Relaxed structures from a DFT study of interstitial N in InGaZnO4 (P2/m); Ga and Zn ordered in rows

They can include metastable forms, forms that only their symmetry keeps from distorting, and reference structures, such as a clean host or a free molecule. Many lattices were held, and may come from another functional. Learned potentials proposed many of the starting structures, and made any amorphous part.

A supercell with the defect (12 Ga, 12 In, 1 N, 48 O and 12 Zn atoms, charge +2, net moment 1 μB), relaxed in r2SCAN:
85
Lattice="1.6403 4.7527 -8.5799 1.5974 -6.6892 -8.6074 -9.9304 5.6838 -0.0275" pbc="T T T"
Ga -1.765 0.889 -17.114
O -0.13 -0.101 -16.959
O -4.999 2.827 -16.843
O -1.764 0.848 -15.026
O -6.648 3.836 -14.983
Zn -0.054 -0.054 -14.665
Ga -5.013 2.83 -14.722
Zn 1.591 -2.78 -14.496
O -3.36 -0.064 -12.817
O -5.003 2.861 -12.792
O 0.011 -0.035 -12.694
O -1.668 2.847 -12.682
O -6.623 5.695 -12.71
O 1.719 -2.792 -12.547
In -1.702 0.886 -11.754
In -0.029 -1.943 -11.657
In -4.955 0.926 -11.691
In 1.631 0.922 -11.658
In -3.334 3.788 -11.659
In -6.608 3.82 -11.572
In 1.785 -4.698 -11.123
O -1.716 -1.001 -10.683
O -3.308 1.855 -10.678
O -0.119 -3.851 -10.63
O -0.043 1.837 -10.597
O -4.964 4.744 -10.586
O -6.726 7.581 -10.587
O -5.013 -0.997 -10.535
O -6.434 1.983 -10.464
O -1.614 4.717 -10.487
O 1.613 -0.906 -10.434
Ga -0.039 1.871 -8.77
Zn -1.7 -1.087 -8.745
O -8.233 0.925 -8.721
Zn -3.425 1.916 -8.741
Zn -0.056 -3.853 -8.612
Ga -5.036 -1.001 -8.604
Zn -4.998 4.727 -8.612
Zn 1.619 4.71 -8.575
Zn -6.697 7.588 -8.608
Ga 1.599 -0.944 -8.508
Ga -6.632 1.88 -8.521
Ga -1.675 4.698 -8.526
O -3.426 -1.975 -8.37
O -5.044 0.869 -8.368
O -1.609 0.959 -8.322
O -6.715 3.77 -8.32
O -3.286 3.807 -8.264
O 0.009 -1.912 -8.247
O 1.459 0.971 -8.153
O -0.08 3.638 -8.198
O -4.99 6.666 -8.233
Ga -1.968 0.763 -6.486
O -6.772 1.804 -6.492
O 0.059 -3.848 -6.386
O -5.055 -0.998 -6.43
O -1.686 -1.047 -6.407
O -3.407 1.901 -6.418
O -8.36 4.703 -6.407
O -1.712 4.685 -6.389
O -4.94 4.737 -6.311
O -6.608 7.626 -6.29
Zn -3.404 -1.984 -6.073
Ga -0.025 -1.941 -6.147
Ga -3.334 3.773 -6.1
Ga -4.988 6.625 -6.146
Ga -8.309 0.907 -5.99
Zn -5.067 0.91 -6.002
Zn -6.654 3.761 -6.043
Zn -8.233 6.584 -5.926
O -0.418 1.703 -5.734
O -1.948 0.808 -4.41
N -0.822 1.535 -4.433
O -0.037 -1.923 -4.212
O -3.314 3.739 -4.164
O -6.631 3.768 -4.065
O -4.96 0.977 -4.031
O -8.231 6.681 -3.969
In -1.677 -1.031 -3.058
In -8.289 4.735 -3.052
In -4.981 4.742 -3.074
In -6.638 1.909 -2.967
In -3.397 1.921 -2.903
O -0.098 -0.088 -2.023
O -5.009 2.876 -1.863

A supercell with the defect (12 Ga, 12 In, 1 N, 48 O and 12 Zn atoms, charge +2, net moment 1 μB), relaxed in HSE06:
85
Lattice="1.6403 4.7527 -8.5799 1.5974 -6.6892 -8.6074 -9.9304 5.6838 -0.0275" pbc="T T T"
Ga -1.768 0.888 -17.12
O -0.138 -0.106 -16.966
O -4.995 2.83 -16.846
O -1.768 0.849 -15.022
O -6.642 3.84 -14.972
Zn -0.058 -0.055 -14.656
Ga -5.009 2.831 -14.713
Zn 1.588 -2.762 -14.482
O -3.359 -0.064 -12.809
O -5.005 2.858 -12.786
O 0.006 -0.034 -12.679
O -1.667 2.845 -12.667
O -6.629 5.694 -12.707
O 1.71 -2.781 -12.536
In -4.956 0.924 -11.686
In -1.704 0.886 -11.749
In 1.629 0.921 -11.656
In -3.337 3.787 -11.663
In -0.034 -1.941 -11.649
In -6.61 3.817 -11.573
In 1.781 -4.7 -11.132
O -1.719 -1.001 -10.688
O -3.312 1.856 -10.687
O -0.119 -3.855 -10.642
O -0.041 1.837 -10.595
O -4.969 4.743 -10.602
O -6.724 7.581 -10.602
O -5.011 -1 -10.539
O -6.447 1.977 -10.474
O -1.617 4.721 -10.498
O 1.614 -0.905 -10.438
Ga -0.035 1.872 -8.774
Zn -1.702 -1.084 -8.745
O -8.234 0.927 -8.726
Zn -3.425 1.916 -8.746
Zn -0.058 -3.853 -8.618
Ga -5.038 -1.004 -8.612
Zn -4.999 4.728 -8.621
Zn 1.622 4.711 -8.584
Zn -6.689 7.59 -8.617
Ga 1.595 -0.951 -8.517
Ga -6.639 1.874 -8.527
Ga -1.683 4.698 -8.539
O -3.434 -1.98 -8.377
O -5.052 0.864 -8.378
O -1.601 0.968 -8.314
O -6.722 3.762 -8.327
O -3.284 3.809 -8.273
O 0.01 -1.91 -8.25
O 1.458 0.965 -8.168
O -0.088 3.641 -8.22
O -4.983 6.666 -8.236
Ga -1.961 0.772 -6.486
O -6.777 1.799 -6.491
O 0.063 -3.843 -6.376
O -5.059 -1.001 -6.421
O -1.684 -1.035 -6.404
O -3.398 1.904 -6.412
O -8.366 4.698 -6.405
O -1.72 4.681 -6.386
O -4.932 4.743 -6.304
O -6.595 7.63 -6.285
Zn -3.402 -1.981 -6.064
Ga -0.027 -1.937 -6.139
Ga -3.334 3.774 -6.09
Ga -4.979 6.627 -6.138
Ga -8.309 0.911 -5.982
Zn -5.066 0.91 -5.998
Zn -6.653 3.76 -6.041
Zn -8.213 6.574 -5.918
O -0.421 1.701 -5.716
O -1.93 0.814 -4.404
N -0.81 1.518 -4.434
O -0.043 -1.925 -4.206
O -3.319 3.741 -4.157
O -6.629 3.768 -4.057
O -4.961 0.976 -4.022
O -8.217 6.673 -3.962
In -1.678 -1.034 -3.051
In -8.288 4.733 -3.053
In -4.983 4.742 -3.072
In -6.639 1.909 -2.971
In -3.401 1.922 -2.903
O -0.094 -0.085 -2.037
O -5.009 2.873 -1.87

A supercell with the defect (12 Ga, 12 In, 1 N, 48 O and 12 Zn atoms, charge +2, net moment 1 μB), relaxed in PBEsol:
85
Lattice="1.6403 4.7527 -8.5799 1.5974 -6.6892 -8.6074 -9.9304 5.6838 -0.0275" pbc="T T T"
Ga -1.765 0.889 -17.115
O -0.127 -0.1 -16.957
O -5 2.825 -16.841
O -1.762 0.85 -15.026
O -6.649 3.836 -14.989
Zn -0.055 -0.055 -14.663
Ga -5.012 2.829 -14.719
Zn 1.591 -2.769 -14.497
O -3.359 -0.064 -12.816
O -5.005 2.858 -12.791
O 0.009 -0.033 -12.695
O -1.668 2.847 -12.683
O -6.623 5.696 -12.71
O 1.718 -2.788 -12.551
In -1.703 0.887 -11.752
In -0.03 -1.943 -11.657
In -4.957 0.923 -11.692
In 1.631 0.921 -11.658
In -3.336 3.787 -11.661
In -6.609 3.82 -11.573
In 1.78 -4.7 -11.133
O -1.717 -1.001 -10.681
O -3.311 1.856 -10.677
O -0.12 -3.847 -10.623
O -0.042 1.836 -10.596
O -4.964 4.743 -10.584
O -6.725 7.58 -10.585
O -5.014 -0.997 -10.537
O -6.439 1.98 -10.467
O -1.617 4.716 -10.488
O 1.613 -0.908 -10.435
Ga -0.033 1.874 -8.769
Zn -1.699 -1.087 -8.746
O -8.237 0.923 -8.722
Zn -3.424 1.916 -8.742
Zn -0.055 -3.853 -8.61
Ga -5.036 -1.002 -8.606
Zn -4.997 4.726 -8.612
Zn 1.621 4.71 -8.577
Zn -6.694 7.588 -8.608
Ga 1.599 -0.948 -8.51
Ga -6.635 1.875 -8.523
Ga -1.677 4.698 -8.528
O -3.424 -1.973 -8.368
O -5.043 0.87 -8.366
O -1.607 0.96 -8.329
O -6.711 3.768 -8.316
O -3.288 3.804 -8.261
O 0.006 -1.913 -8.243
O -0.077 3.641 -8.193
O -4.99 6.662 -8.233
O 1.463 0.973 -8.147
Ga -1.962 0.765 -6.492
O -6.769 1.803 -6.49
O 0.056 -3.849 -6.388
O -5.054 -0.998 -6.431
O -1.69 -1.047 -6.409
O -3.407 1.897 -6.42
O -8.358 4.702 -6.41
O -1.712 4.687 -6.391
O -4.941 4.734 -6.312
O -6.607 7.624 -6.294
Zn -3.405 -1.982 -6.072
Ga -0.025 -1.939 -6.145
Ga -3.333 3.771 -6.097
Ga -4.984 6.624 -6.144
Ga -8.31 0.909 -5.991
Zn -5.066 0.908 -6.001
Zn -6.653 3.759 -6.043
Zn -8.227 6.58 -5.928
O -0.416 1.709 -5.723
O -1.943 0.81 -4.408
N -0.833 1.556 -4.429
O -0.036 -1.922 -4.21
O -3.314 3.738 -4.162
O -6.631 3.767 -4.068
O -4.961 0.976 -4.032
O -8.233 6.678 -3.975
In -1.677 -1.032 -3.055
In -8.289 4.734 -3.051
In -4.981 4.742 -3.075
In -6.639 1.909 -2.968
In -3.398 1.921 -2.899
O -0.095 -0.089 -2.018
O -5.011 2.877 -1.864

A supercell with the defect (12 Ga, 12 In, 1 N, 48 O and 12 Zn atoms, charge +2, net moment 1 μB), relaxed in RPBE:
85
Lattice="1.6403 4.7527 -8.5799 1.5974 -6.6892 -8.6074 -9.9304 5.6838 -0.0275" pbc="T T T"
Ga -1.768 0.888 -17.113
O -0.127 -0.103 -16.965
O -4.998 2.824 -16.852
O -1.764 0.842 -15.019
O -6.652 3.828 -14.989
Zn -0.05 -0.058 -14.673
Ga -5.013 2.83 -14.718
O -3.363 -0.066 -12.822
O -5.004 2.866 -12.789
O 0.017 -0.036 -12.704
O -1.666 2.849 -12.691
O -6.615 5.695 -12.716
O 1.733 -2.806 -12.544
In -1.699 0.886 -11.767
In -0.022 -1.945 -11.665
In -4.955 0.928 -11.699
In 1.634 0.923 -11.667
In -3.331 3.789 -11.66
In -6.604 3.826 -11.565
In 1.788 -4.695 -11.122
O -1.712 -0.999 -10.691
O -3.302 1.854 -10.683
O -0.115 -3.845 -10.617
O -0.043 1.834 -10.602
O -4.954 4.746 -10.576
O -6.73 7.581 -10.582
O -5.013 -0.991 -10.541
O -6.419 1.987 -10.455
O -1.608 4.71 -10.484
O 1.612 -0.902 -10.437
Zn -1.698 -1.091 -8.757
Ga -0.042 1.869 -8.776
O -8.232 0.92 -8.707
Zn -3.426 1.916 -8.75
Zn -0.053 -3.853 -8.604
Ga -5.037 -1.001 -8.611
Zn -4.995 4.724 -8.605
Zn 1.613 4.703 -8.574
Zn -6.709 7.584 -8.607
Ga 1.6 -0.94 -8.512
Ga -6.63 1.879 -8.515
Ga -1.67 4.693 -8.527
O -3.423 -1.971 -8.367
O -5.039 0.868 -8.361
O 0.01 -1.909 -8.252
O -1.617 0.951 -8.348
O -6.714 3.774 -8.319
O -3.283 3.804 -8.266
O -0.077 3.629 -8.18
O -4.999 6.665 -8.239
O 1.452 0.976 -8.138
Ga -1.975 0.756 -6.505
O -6.77 1.809 -6.483
O 0.056 -3.847 -6.387
O -1.686 -1.053 -6.401
O -5.055 -0.995 -6.424
O -3.409 1.9 -6.419
O -8.357 4.712 -6.399
O -1.704 4.68 -6.379
O -4.94 4.732 -6.307
O -6.619 7.626 -6.284
Zn -3.407 -1.986 -6.079
Ga -0.019 -1.937 -6.144
Ga -3.328 3.771 -6.092
Ga -4.995 6.623 -6.148
Ga -8.31 0.903 -6.001
Zn -5.069 0.912 -5.992
Zn -6.655 3.764 -6.04
Zn 0.002 3.883 -5.892
Zn -8.261 6.602 -5.93
O -0.421 1.705 -5.743
O -1.964 0.807 -4.414
N -0.85 1.56 -4.433
O -0.029 -1.919 -4.21
O -3.309 3.734 -4.159
O -6.633 3.769 -4.067
O -4.958 0.984 -4.027
O -8.249 6.692 -3.968
In -1.674 -1.03 -3.065
In -4.978 4.742 -3.08
In -6.639 1.912 -2.962
In -8.289 4.739 -3.049
In -3.395 1.92 -2.886
O -0.101 -0.089 -2.014
O -5.012 2.885 -1.859
